Relaxed structures from a DFT study of C on N's site next to O on N's site in AlN (P63mc)

They can include metastable forms and reference structures, such as a clean host or a free molecule. Learned potentials proposed many of the starting structures, and made any amorphous part.

A periodic cell (Al150CN148O, charge +2, net moment 2 μB), relaxed in HSE06:
300
Lattice="15.5237 0 0 -7.7618 13.4439 0 0 0 14.9044" pbc="T T T"
N 0.001 1.793 1.892
N 3.104 1.79 1.898
N 6.206 1.794 1.895
N 9.312 1.798 1.894
N 12.419 1.798 1.893
N -1.551 4.485 1.896
N 1.552 4.477 1.896
N 4.655 4.481 1.914
N 7.76 4.483 1.898
N 10.866 4.485 1.894
N -3.104 7.172 1.896
N 0.005 7.173 1.9
N 3.106 7.161 1.914
N 6.202 7.17 1.919
N 9.312 7.172 1.899
N -4.658 9.859 1.896
N -1.554 9.861 1.896
N 1.536 9.877 1.888
N 4.666 9.875 1.894
N 7.76 9.86 1.9
N -6.21 12.547 1.896
N -3.107 12.548 1.895
N -0.006 12.555 1.891
N 3.103 12.556 1.893
N 6.212 12.554 1.893
Al 3.097 8.986 2.279
Al 4.664 6.262 2.395
Al 1.549 0.894 2.478
Al 4.656 0.893 2.479
Al 7.761 0.904 2.475
Al 10.867 0.911 2.477
Al 13.971 0.906 2.475
Al -0.007 3.58 2.477
Al 3.094 3.572 2.474
Al 6.22 3.576 2.472
Al 9.319 3.587 2.478
Al 12.418 3.59 2.479
Al -1.557 6.273 2.48
Al 1.533 6.256 2.477
Al 7.774 6.268 2.475
Al 10.869 6.274 2.479
Al -3.108 8.963 2.477
Al -0.012 8.963 2.471
Al 6.216 8.971 2.466
Al 9.318 8.964 2.477
Al -4.658 11.652 2.479
Al -1.556 11.656 2.477
Al 1.546 11.681 2.47
Al 4.659 11.682 2.471
Al 7.763 11.658 2.477
N 1.55 0.896 4.378
N 4.658 0.899 4.379
N 7.76 0.913 4.375
N 10.867 0.912 4.376
N 13.971 0.909 4.375
N -0.007 3.577 4.376
N 3.108 3.59 4.379
N 6.215 3.591 4.374
N 9.314 3.593 4.377
N 12.419 3.593 4.377
N 1.555 6.23 4.378
O 4.673 6.223 4.372
N -1.544 6.278 4.38
N 7.743 6.273 4.378
N 10.865 6.276 4.378
C 3.115 8.874 4.416
N -3.103 8.962 4.377
N 0.014 8.964 4.374
N 6.188 8.953 4.373
N 9.309 8.959 4.377
N -4.659 11.65 4.378
N -1.55 11.654 4.379
N 1.543 11.699 4.37
N 4.665 11.693 4.372
N 7.755 11.651 4.379
Al -0.002 1.791 4.968
Al 3.101 1.777 4.968
Al 6.211 1.786 4.967
Al 9.315 1.803 4.966
Al 12.42 1.805 4.966
Al 1.532 4.441 4.979
Al 4.668 4.384 4.988
Al -1.555 4.482 4.967
Al 7.773 4.476 4.973
Al 10.869 4.485 4.967
Al 3.079 7.03 5.026
Al -3.104 7.169 4.966
Al 0.003 7.163 4.973
Al 6.258 7.191 4.989
Al 9.321 7.169 4.967
Al -4.656 9.86 4.966
Al -1.567 9.866 4.967
Al 7.783 9.87 4.969
Al 1.46 9.968 4.988
Al 4.76 9.973 5.007
Al -6.207 12.548 4.966
Al -3.108 12.547 4.966
Al -0.018 12.579 4.967
Al 3.103 12.581 4.969
Al 6.226 12.581 4.97
N 0 1.79 6.864
N 3.105 1.793 6.862
N 6.207 1.795 6.862
N 9.312 1.796 6.862
N 12.419 1.795 6.863
N -1.55 4.482 6.863
N 1.552 4.472 6.869
N 4.658 4.488 6.853
N 7.759 4.482 6.864
N 10.865 4.484 6.863
N 3.119 7.132 6.879
N -3.103 7.17 6.862
N 0.012 7.167 6.865
N 6.19 7.16 6.852
N 9.307 7.169 6.861
N -4.659 9.857 6.861
N -1.547 9.857 6.86
N 1.561 9.859 6.857
N 4.653 9.86 6.865
N 7.752 9.852 6.86
N -6.212 12.544 6.862
N -3.105 12.546 6.861
N 0.001 12.549 6.863
N 6.206 12.547 6.864
N 3.104 12.552 6.863
Al 1.55 0.893 7.454
Al 4.657 0.892 7.454
Al 7.762 0.9 7.455
Al 10.866 0.907 7.453
Al 13.97 0.901 7.455
Al -0.008 3.577 7.459
Al 3.099 3.575 7.463
Al 6.218 3.578 7.462
Al 9.318 3.586 7.455
Al 12.418 3.588 7.452
Al -1.555 6.271 7.453
Al 1.539 6.252 7.478
Al 4.668 6.255 7.501
Al 7.768 6.267 7.46
Al 10.867 6.274 7.452
Al 3.104 8.95 7.456
Al -3.106 8.961 7.452
Al -0.007 8.955 7.459
Al 6.215 8.956 7.468
Al 9.316 8.961 7.454
Al -4.658 11.65 7.452
Al -1.554 11.652 7.453
Al 1.554 11.669 7.464
Al 4.653 11.674 7.469
Al 7.761 11.653 7.455
N 1.552 0.895 9.348
N 4.657 0.896 9.348
N 7.761 0.897 9.349
N 10.865 0.897 9.348
N 13.97 0.895 9.349
N 9.312 3.588 9.349
N 12.418 3.587 9.348
N -1.551 6.275 9.348
N 10.864 6.276 9.347
N -3.104 8.963 9.346
N 0.005 8.962 9.35
N 3.105 8.955 9.346
N 9.311 8.962 9.348
N 7.759 11.648 9.348
N -4.658 11.65 9.347
N -1.552 11.651 9.347
N 0 3.584 9.352
N 3.108 3.586 9.353
N 6.206 3.587 9.352
N 1.555 6.271 9.363
N 4.659 6.269 9.374
N 7.756 6.276 9.35
N 6.204 8.957 9.353
N 1.553 11.648 9.352
N 4.655 11.647 9.355
Al -0.001 1.79 9.938
Al 3.104 1.787 9.939
Al 6.208 1.789 9.939
Al 9.313 1.795 9.937
Al 12.418 1.795 9.936
Al -1.554 4.481 9.937
Al 1.551 4.473 9.946
Al 7.762 4.481 9.942
Al 10.867 4.483 9.936
Al -3.106 7.171 9.935
Al -0.004 7.169 9.943
Al 9.315 7.171 9.939
Al -4.657 9.859 9.935
Al -1.555 9.86 9.936
Al 1.552 9.858 9.945
Al 4.654 9.857 9.948
Al 7.764 9.86 9.94
Al -6.209 12.546 9.936
Al -3.106 12.546 9.935
Al -0.004 12.549 9.937
Al 6.212 12.55 9.939
Al 3.103 12.553 9.941
Al 4.657 4.471 9.958
Al 3.102 7.167 9.957
Al 6.214 7.168 9.958
N 0 1.792 11.833
N 3.104 1.792 11.835
N 6.208 1.794 11.835
N 9.313 1.794 11.833
N 12.418 1.794 11.832
N -1.553 4.483 11.833
N 1.553 4.479 11.841
N 7.759 4.483 11.838
N 10.866 4.483 11.832
N -3.105 7.171 11.832
N 0 7.17 11.838
N 9.312 7.17 11.835
N -4.659 9.858 11.832
N -1.553 9.859 11.832
N 1.554 9.858 11.844
N 4.654 9.857 11.848
N 7.76 9.858 11.836
N -6.211 12.547 11.832
N -3.106 12.547 11.832
N -0.002 12.549 11.832
N 6.209 12.548 11.834
N 3.104 12.55 11.835
N 4.656 4.48 11.85
N 3.105 7.171 11.856
N 6.208 7.17 11.851
Al 1.551 0.894 12.418
Al 4.656 0.894 12.419
Al 7.762 0.898 12.417
Al 10.866 0.903 12.418
Al 13.97 0.899 12.417
Al -0.005 3.582 12.419
Al 3.102 3.579 12.426
Al 6.212 3.581 12.425
Al 9.316 3.586 12.418
Al 12.418 3.587 12.417
Al -1.557 6.273 12.42
Al 1.545 6.269 12.421
Al 4.66 6.269 12.429
Al 7.767 6.272 12.426
Al 10.867 6.274 12.418
Al -3.107 8.963 12.417
Al -0.007 8.962 12.417
Al 3.102 8.965 12.432
Al 6.214 8.964 12.424
Al 9.316 8.963 12.419
Al -4.658 11.651 12.417
Al -1.555 11.652 12.417
Al 1.55 11.659 12.415
Al 4.657 11.66 12.416
Al 7.763 11.653 12.419
N 1.551 0.896 14.317
N 4.656 0.896 14.318
N 7.761 0.9 14.315
N 10.866 0.902 14.315
N 13.97 0.9 14.315
N -0.003 3.585 14.317
N 3.104 3.583 14.326
N 6.21 3.585 14.325
N 9.314 3.588 14.316
N 12.418 3.588 14.315
N -1.554 6.275 14.319
N 1.548 6.271 14.325
N 4.659 6.271 14.341
N 7.761 6.275 14.327
N 10.866 6.276 14.317
N -3.107 8.963 14.317
N -0.006 8.962 14.318
N 6.212 8.962 14.328
N 9.314 8.963 14.319
N -4.658 11.651 14.316
N -1.554 11.652 14.316
N 1.55 11.661 14.315
N 4.657 11.66 14.317
N 7.761 11.652 14.318
N 3.102 8.965 14.354
Al -0.001 1.792 14.898
Al 3.103 1.785 14.901
Al 6.208 1.788 14.899
Al 9.314 1.797 14.898
Al 12.419 1.798 14.898
Al -1.555 4.481 14.9
Al 1.546 4.472 14.9
Al 4.657 4.466 14.898
Al 7.766 4.479 14.901
Al 10.868 4.483 14.899
Al -3.107 7.171 14.9
Al -0.009 7.169 14.9
Al 3.096 7.155 14.874
Al 6.218 7.171 14.898
Al 9.32 7.172 14.901
Al -4.657 9.861 14.9
Al -1.561 9.862 14.899
Al 1.529 9.877 14.873
Al 4.672 9.877 14.875
Al 7.77 9.865 14.9
Al -6.208 12.548 14.9
Al -3.107 12.547 14.9
Al -0.008 12.556 14.896
Al 3.103 12.56 14.896
Al 6.214 12.557 14.897

A periodic cell (Al150CN148O, charge +1, net moment 1 μB), relaxed in HSE06:
300
Lattice="15.5237 0 0 -7.7618 13.4439 0 0 0 14.9044" pbc="T T T"
Al 3.104 1.789 0
Al -1.555 4.482 -0.001
Al 1.548 4.481 0
Al 4.656 4.476 0
Al 7.766 4.48 0
Al -0.005 7.173 0.001
Al 9.319 7.173 -0.001
N 0.003 1.795 1.894
N 3.105 1.796 1.9
N 6.207 1.796 1.898
N 9.313 1.793 1.896
N 12.419 1.794 1.895
N -1.553 4.483 1.898
N 1.553 4.484 1.899
N 4.655 4.49 1.919
N 7.762 4.482 1.899
N 10.866 4.482 1.897
N -3.105 7.171 1.897
N 0.001 7.172 1.902
N 3.108 7.183 1.933
N 6.205 7.17 1.919
N 9.313 7.171 1.899
N -4.656 9.861 1.894
N -1.556 9.862 1.893
N 1.542 9.87 1.893
N 4.677 9.876 1.886
N 7.77 9.863 1.892
N 3.104 12.549 1.895
N -6.206 12.551 1.895
N -3.106 12.551 1.896
N -0.005 12.553 1.893
N 6.217 12.555 1.89
Al 4.659 6.276 2.415
Al 3.113 9.011 2.411
Al 1.551 0.897 2.481
Al 4.656 0.895 2.482
Al 7.761 0.899 2.48
Al 10.867 0.9 2.482
Al 13.974 0.902 2.48
Al -0.005 3.583 2.481
Al 3.095 3.58 2.48
Al 6.218 3.58 2.477
Al 9.319 3.583 2.482
Al 12.419 3.585 2.482
Al -1.556 6.273 2.484
Al 1.538 6.269 2.49
Al 7.773 6.269 2.479
Al 10.869 6.273 2.482
Al -3.107 8.964 2.481
Al -0.013 8.965 2.483
Al 6.226 8.976 2.473
Al 9.322 8.966 2.48
Al -4.656 11.653 2.481
Al -1.555 11.654 2.481
Al 1.546 11.668 2.483
Al 4.666 11.674 2.478
Al 7.767 11.658 2.478
N 1.553 0.9 4.38
N 4.657 0.902 4.381
N 7.758 0.906 4.378
N 10.866 0.895 4.38
N 13.974 0.903 4.378
N -0.006 3.576 4.38
N 3.108 3.594 4.383
N 6.211 3.593 4.378
N 9.314 3.585 4.38
N 12.417 3.583 4.38
N 1.547 6.23 4.386
O 4.673 6.23 4.375
N -1.554 6.269 4.382
N 7.747 6.267 4.38
N 10.863 6.27 4.38
N -3.115 8.96 4.379
N -0.041 8.958 4.376
N 6.251 8.955 4.368
N 9.322 8.959 4.378
N -4.658 11.652 4.38
N -1.559 11.655 4.38
N 1.533 11.673 4.377
N 4.679 11.679 4.372
N 7.767 11.654 4.379
C 3.117 8.928 4.452
Al 4.732 9.896 4.945
Al -0.003 1.789 4.97
Al 3.102 1.784 4.97
Al 6.211 1.787 4.969
Al 9.316 1.79 4.967
Al 12.418 1.791 4.966
Al 4.663 4.406 4.988
Al -1.557 4.477 4.969
Al 1.533 4.453 4.981
Al 7.772 4.474 4.974
Al 10.868 4.478 4.968
Al 3.047 7.114 5.022
Al -3.107 7.169 4.967
Al -0.008 7.168 4.969
Al 6.258 7.201 4.981
Al 9.32 7.17 4.967
Al -4.656 9.86 4.968
Al -1.575 9.862 4.969
Al 1.483 9.883 4.956
Al 7.791 9.868 4.968
Al -3.108 12.549 4.968
Al 3.104 12.544 4.963
Al -6.205 12.55 4.967
Al -0.012 12.56 4.968
Al 6.222 12.564 4.968
N 6.192 7.158 6.849
N -0.001 1.789 6.867
N 3.106 1.795 6.865
N 6.207 1.796 6.865
N 9.312 1.792 6.864
N 12.418 1.791 6.864
N -1.553 4.478 6.866
N 1.549 4.47 6.873
N 4.658 4.488 6.855
N 7.76 4.48 6.867
N 10.865 4.48 6.865
N 3.113 7.128 6.888
N -3.107 7.169 6.864
N 0.004 7.164 6.866
N 9.307 7.168 6.863
N -4.66 9.858 6.865
N -1.557 9.858 6.866
N 1.544 9.857 6.863
N 4.662 9.856 6.852
N 7.761 9.854 6.864
N -6.21 12.547 6.864
N -3.107 12.549 6.865
N -0.004 12.55 6.865
N 3.104 12.544 6.861
N 6.211 12.547 6.865
Al 10.866 0.895 7.449
Al 3.103 8.957 7.431
Al 1.55 11.654 7.45
Al 4.656 11.655 7.448
Al 1.551 0.895 7.454
Al 4.657 0.894 7.455
Al 7.762 0.896 7.454
Al 13.969 0.895 7.454
Al -0.008 3.577 7.46
Al 3.099 3.58 7.463
Al 6.216 3.58 7.462
Al 9.317 3.582 7.455
Al 12.417 3.583 7.453
Al -1.556 6.271 7.453
Al 1.538 6.256 7.474
Al 4.662 6.261 7.493
Al 7.764 6.268 7.456
Al 10.865 6.272 7.452
Al -3.108 8.961 7.454
Al -0.008 8.958 7.454
Al 6.211 8.962 7.454
Al 9.316 8.961 7.455
Al -4.658 11.651 7.453
Al -1.555 11.651 7.453
Al 7.763 11.651 7.453
N 7.76 0.897 9.35
N 10.865 0.895 9.347
N 13.97 0.895 9.35
N 12.417 3.584 9.349
N -1.553 6.273 9.35
N 7.756 6.275 9.35
N 10.864 6.273 9.349
N 3.105 8.956 9.336
N 6.208 8.956 9.348
N 9.313 8.961 9.35
N 1.551 11.649 9.347
N 4.656 11.646 9.346
N 7.761 11.649 9.349
N -4.658 11.651 9.349
N -1.554 11.651 9.349
N 1.553 0.897 9.351
N 4.657 0.897 9.351
N -0.001 3.584 9.355
N 3.108 3.587 9.356
N 6.206 3.587 9.354
N 9.311 3.585 9.351
N 1.551 6.27 9.363
N 4.66 6.269 9.371
N -3.106 8.961 9.35
N -0.001 8.96 9.351
Al -0.001 1.79 9.938
Al 3.104 1.79 9.94
Al 6.209 1.79 9.94
Al 9.314 1.791 9.936
Al 12.417 1.792 9.935
Al -1.555 4.48 9.938
Al 1.55 4.477 9.947
Al 7.762 4.481 9.941
Al 10.866 4.481 9.937
Al -3.107 7.169 9.936
Al -0.005 7.169 9.942
Al 3.102 7.171 9.945
Al 9.314 7.17 9.938
Al -4.657 9.859 9.936
Al -1.555 9.859 9.936
Al 1.553 9.857 9.931
Al 4.654 9.856 9.934
Al 7.762 9.859 9.936
Al -6.209 12.547 9.936
Al -3.106 12.547 9.936
Al -0.002 12.547 9.934
Al 3.104 12.547 9.932
Al 6.209 12.547 9.933
Al 4.657 4.476 9.957
Al 6.212 7.17 9.953
N 0 1.793 11.835
N 3.105 1.794 11.837
N 6.208 1.795 11.837
N 9.314 1.793 11.833
N 12.418 1.793 11.832
N -1.553 4.482 11.835
N 1.553 4.482 11.844
N 7.76 4.483 11.839
N 10.866 4.482 11.834
N -3.106 7.17 11.834
N 0 7.17 11.839
N 3.105 7.172 11.846
N 6.208 7.17 11.848
N 9.312 7.169 11.836
N -4.658 9.859 11.833
N -1.553 9.859 11.833
N 1.554 9.858 11.834
N 4.656 9.857 11.836
N 7.761 9.858 11.833
N -6.209 12.548 11.832
N -3.105 12.549 11.833
N -0.001 12.549 11.832
N 3.104 12.548 11.83
N 6.21 12.548 11.83
N 4.656 4.483 11.851
Al 1.551 0.896 12.42
Al 4.657 0.895 12.421
Al 7.762 0.897 12.418
Al 10.866 0.897 12.417
Al 13.97 0.898 12.417
Al -0.003 3.584 12.422
Al 3.103 3.583 12.428
Al 6.211 3.584 12.427
Al 9.316 3.584 12.42
Al 12.418 3.585 12.419
Al -1.555 6.273 12.422
Al 1.549 6.274 12.425
Al 4.656 6.275 12.431
Al 7.765 6.273 12.426
Al 10.867 6.273 12.42
Al -3.106 8.963 12.418
Al -0.003 8.964 12.418
Al 3.103 8.966 12.424
Al 6.212 8.965 12.421
Al 9.316 8.963 12.418
Al -4.657 11.652 12.418
Al -1.553 11.652 12.417
Al 1.551 11.654 12.414
Al 4.657 11.656 12.413
Al 7.762 11.653 12.416
N 1.553 0.898 14.318
N 4.657 0.898 14.319
N 7.761 0.899 14.317
N 10.866 0.898 14.315
N 13.972 0.9 14.314
N 0 3.588 14.319
N 3.105 3.587 14.329
N 6.208 3.588 14.328
N 9.314 3.586 14.318
N 12.419 3.586 14.317
N -1.552 6.275 14.32
N 1.554 6.278 14.329
N 4.655 6.278 14.343
N 7.761 6.276 14.328
N 10.866 6.274 14.318
N -3.105 8.963 14.316
N -0.002 8.964 14.318
N 3.105 8.968 14.333
N 6.214 8.963 14.323
N 9.316 8.963 14.316
N -4.657 11.653 14.316
N -1.553 11.653 14.315
N 1.552 11.657 14.313
N 4.658 11.658 14.312
N 7.763 11.654 14.314
Al 0 1.794 14.901
Al 6.209 1.79 14.902
Al 9.315 1.793 14.901
Al 12.419 1.794 14.901
Al 10.868 4.482 14.902
Al -3.105 7.172 14.903
Al 3.098 7.176 14.9
Al 6.216 7.175 14.902
Al -4.655 9.861 14.9
Al -1.557 9.862 14.9
Al 1.542 9.87 14.892
Al 4.667 9.873 14.888
Al 7.77 9.865 14.898
Al -6.208 12.549 14.9
Al -3.105 12.548 14.901
Al -0.003 12.551 14.899
Al 3.104 12.552 14.899
Al 6.213 12.554 14.897

A periodic cell (Al150CN148O), relaxed in HSE06:
300
Lattice="15.5237 0 0 -7.7618 13.4439 0 0 0 14.9044" pbc="T T T"
Al 0 1.791 0
Al 9.313 1.793 0.001
Al 12.418 1.792 0.001
Al -1.554 4.48 0.001
Al 10.865 4.481 0.001
Al -4.659 9.859 -0.001
Al -6.21 12.547 -0.001
Al -3.106 12.549 -0.001
Al 3.105 12.549 0.001
Al 6.211 12.548 0
O 3.073 7.188 1.839
N 0.003 1.795 1.898
N 3.104 1.793 1.893
N 6.208 1.79 1.892
N 9.314 1.792 1.898
N 12.42 1.792 1.898
N -1.547 4.484 1.898
N 1.568 4.496 1.893
N 4.651 4.474 1.857
N 7.757 4.484 1.895
N 10.867 4.482 1.898
N -3.102 7.172 1.895
N 0.013 7.175 1.892
N 6.212 7.179 1.857
N 9.315 7.172 1.892
N 1.554 9.844 1.892
N 4.652 9.837 1.893
N -4.657 9.86 1.896
N -1.553 9.859 1.896
N 7.761 9.859 1.893
N -6.21 12.548 1.896
N -3.106 12.547 1.896
N -0.001 12.544 1.895
N 3.105 12.541 1.898
N 6.208 12.543 1.898
Al 1.555 0.895 2.486
Al 4.656 0.896 2.484
Al 7.76 0.896 2.484
Al 10.866 0.896 2.485
Al 13.972 0.895 2.485
Al 0.004 3.585 2.487
Al 3.116 3.581 2.495
Al 6.206 3.582 2.489
Al 9.31 3.587 2.486
Al 12.419 3.585 2.485
Al 4.728 6.232 2.515
Al -1.556 6.275 2.485
Al 1.514 6.253 2.506
Al 7.762 6.278 2.489
Al 10.865 6.275 2.484
Al -3.108 8.964 2.485
Al -0.009 8.967 2.49
Al 3.103 9.006 2.506
Al 6.218 8.954 2.495
Al 9.314 8.963 2.484
Al 4.659 11.648 2.487
Al 7.764 11.649 2.486
Al -4.658 11.652 2.484
Al -1.556 11.653 2.485
Al 1.549 11.653 2.485
N 1.549 0.89 4.381
N 4.656 0.888 4.382
N 7.764 0.889 4.38
N 10.866 0.895 4.382
N 13.971 0.896 4.381
N 0.004 3.59 4.381
N 3.092 3.554 4.383
N 6.216 3.557 4.381
N 9.313 3.586 4.382
N 12.42 3.585 4.382
N -1.558 6.277 4.38
N 1.524 6.29 4.371
C 4.639 6.284 4.39
N 7.789 6.282 4.38
N 10.873 6.275 4.38
N -3.106 8.964 4.382
N -0.01 8.968 4.384
N 3.076 8.979 4.371
N 6.23 8.989 4.383
N 9.32 8.967 4.382
N 4.655 11.645 4.381
N -4.657 11.651 4.382
N -1.554 11.651 4.382
N 1.547 11.654 4.38
N 7.765 11.657 4.381
Al 0.002 1.794 4.967
Al 3.101 1.781 4.972
Al 6.211 1.784 4.97
Al 9.311 1.794 4.966
Al 12.418 1.793 4.967
Al -1.552 4.483 4.968
Al 1.566 4.486 4.969
Al 4.653 4.476 4.978
Al 7.75 4.488 4.964
Al 10.864 4.483 4.966
Al -3.107 7.172 4.97
Al -0.015 7.177 4.977
Al 3.095 7.175 4.998
Al 6.212 7.176 4.978
Al 9.322 7.173 4.97
Al 4.66 9.844 4.969
Al -4.657 9.861 4.97
Al -1.559 9.862 4.973
Al 1.538 9.868 4.977
Al 7.77 9.867 4.972
Al -6.21 12.547 4.97
Al -3.106 12.546 4.97
Al -0.003 12.548 4.97
Al 3.104 12.546 4.968
Al 6.209 12.545 4.967
N -0.001 1.793 6.866
N 3.101 1.785 6.871
N 6.211 1.784 6.869
N 9.314 1.791 6.865
N 12.418 1.793 6.865
N -1.553 4.482 6.866
N 1.552 4.486 6.868
N 4.655 4.454 6.894
N 7.761 4.482 6.866
N 10.867 4.482 6.865
N -3.105 7.171 6.868
N -0.008 7.172 6.872
N 3.073 7.188 6.904
N 6.232 7.184 6.894
N 9.322 7.172 6.869
N -4.656 9.86 6.868
N -1.554 9.86 6.87
N 1.546 9.864 6.872
N 4.652 9.856 6.868
N 7.766 9.865 6.871
N -6.21 12.548 6.868
N -3.106 12.546 6.868
N -0.001 12.546 6.868
N 3.103 12.547 6.866
N 6.208 12.548 6.866
Al 9.312 3.586 7.447
Al 4.656 6.274 7.404
Al 1.55 0.895 7.454
Al 4.656 0.895 7.453
Al 7.762 0.895 7.453
Al 10.866 0.897 7.451
Al 13.97 0.897 7.451
Al 0 3.586 7.45
Al 3.103 3.58 7.457
Al 6.21 3.58 7.455
Al 12.418 3.585 7.451
Al -1.557 6.273 7.456
Al 1.544 6.276 7.468
Al 7.766 6.275 7.455
Al 10.867 6.273 7.453
Al -3.107 8.963 7.454
Al -0.003 8.964 7.458
Al 3.098 8.969 7.468
Al 6.213 8.966 7.457
Al 9.314 8.963 7.453
Al -4.658 11.652 7.453
Al -1.554 11.652 7.454
Al 1.55 11.655 7.456
Al 4.656 11.65 7.45
Al 7.762 11.654 7.454
N 10.867 0.896 9.35
N 13.97 0.897 9.35
N 9.317 3.583 9.347
N 12.419 3.585 9.35
N 4.654 6.275 9.336
N 1.549 0.895 9.352
N 4.656 0.895 9.351
N 7.763 0.895 9.351
N -0.003 3.584 9.35
N 3.097 3.581 9.358
N 6.214 3.581 9.355
N -1.555 6.273 9.354
N 1.544 6.272 9.366
N 7.768 6.271 9.355
N 10.868 6.273 9.351
N -3.106 8.962 9.352
N -0.002 8.963 9.357
N 3.102 8.97 9.366
N 6.208 8.97 9.358
N 9.315 8.964 9.351
N -4.658 11.652 9.351
N -1.553 11.652 9.352
N 1.551 11.653 9.354
N 4.656 11.654 9.35
N 7.761 11.654 9.352
Al -0.002 1.792 9.935
Al 3.103 1.79 9.935
Al 6.21 1.791 9.934
Al 9.314 1.793 9.934
Al 12.418 1.793 9.935
Al -1.554 4.48 9.936
Al 1.548 4.478 9.938
Al 4.657 4.484 9.918
Al 7.765 4.479 9.932
Al 10.866 4.48 9.934
Al -3.107 7.17 9.937
Al -0.005 7.171 9.941
Al 3.107 7.168 9.925
Al 6.207 7.168 9.918
Al 9.316 7.17 9.934
Al -4.658 9.86 9.936
Al -1.555 9.86 9.937
Al 1.549 9.862 9.941
Al 4.657 9.864 9.938
Al 7.763 9.861 9.935
Al -6.21 12.548 9.936
Al -3.106 12.548 9.936
Al -0.001 12.549 9.937
Al 3.104 12.549 9.936
Al 6.209 12.549 9.935
N -0.001 1.792 11.835
N 3.104 1.789 11.832
N 6.209 1.789 11.832
N 9.315 1.792 11.834
N 12.418 1.792 11.835
N -1.554 4.481 11.836
N 1.548 4.48 11.838
N 4.657 4.481 11.827
N 7.765 4.479 11.83
N 10.867 4.481 11.834
N -3.105 7.17 11.836
N -0.004 7.171 11.841
N 3.103 7.171 11.839
N 6.209 7.17 11.827
N 9.317 7.172 11.832
N -4.657 9.86 11.834
N -1.555 9.86 11.835
N 1.549 9.861 11.841
N 4.656 9.863 11.838
N 7.764 9.861 11.832
N -6.21 12.548 11.834
N -3.106 12.547 11.834
N -0.001 12.548 11.836
N 3.104 12.548 11.836
N 6.209 12.548 11.835
Al 1.552 0.895 12.419
Al 4.657 0.895 12.417
Al 7.762 0.897 12.419
Al 10.866 0.897 12.42
Al 13.97 0.896 12.42
Al -0.003 3.583 12.42
Al 3.105 3.581 12.408
Al 6.212 3.583 12.407
Al 9.314 3.585 12.419
Al 12.417 3.584 12.42
Al -1.557 6.272 12.42
Al 1.547 6.271 12.408
Al 4.661 6.271 12.402
Al 7.765 6.272 12.407
Al 10.865 6.273 12.419
Al -3.107 8.963 12.419
Al -0.005 8.965 12.419
Al 3.104 8.968 12.408
Al 6.212 8.964 12.408
Al 9.315 8.963 12.417
Al -4.658 11.652 12.419
Al -1.554 11.653 12.419
Al 1.551 11.656 12.42
Al 4.657 11.655 12.42
Al 7.762 11.652 12.419
N 1.551 0.896 14.317
N 4.657 0.896 14.315
N 7.763 0.896 14.317
N 10.867 0.896 14.319
N 13.971 0.896 14.319
N 0 3.586 14.32
N 3.102 3.582 14.304
N 6.213 3.583 14.304
N 9.315 3.584 14.318
N 12.419 3.585 14.319
N -1.553 6.273 14.319
N 1.553 6.275 14.324
N 4.651 6.277 14.317
N 7.765 6.271 14.304
N 10.867 6.273 14.317
N -3.106 8.963 14.317
N -0.002 8.964 14.317
N 3.103 8.961 14.324
N 6.21 8.966 14.304
N 9.314 8.962 14.315
N -4.658 11.651 14.317
N -1.553 11.652 14.317
N 1.552 11.651 14.319
N 4.656 11.65 14.32
N 7.761 11.652 14.317
Al 3.103 7.171 14.819
Al 3.105 1.791 14.901
Al 6.209 1.793 14.9
Al 1.556 4.473 14.896
Al 4.659 4.469 14.882
Al 7.761 4.482 14.901
Al -3.108 7.171 14.903
Al -0.007 7.174 14.897
Al 6.22 7.174 14.882
Al 9.313 7.17 14.9
Al -1.557 9.861 14.903
Al 1.545 9.863 14.897
Al 4.665 9.859 14.896
Al 7.763 9.859 14.901
Al -0.003 12.549 14.903
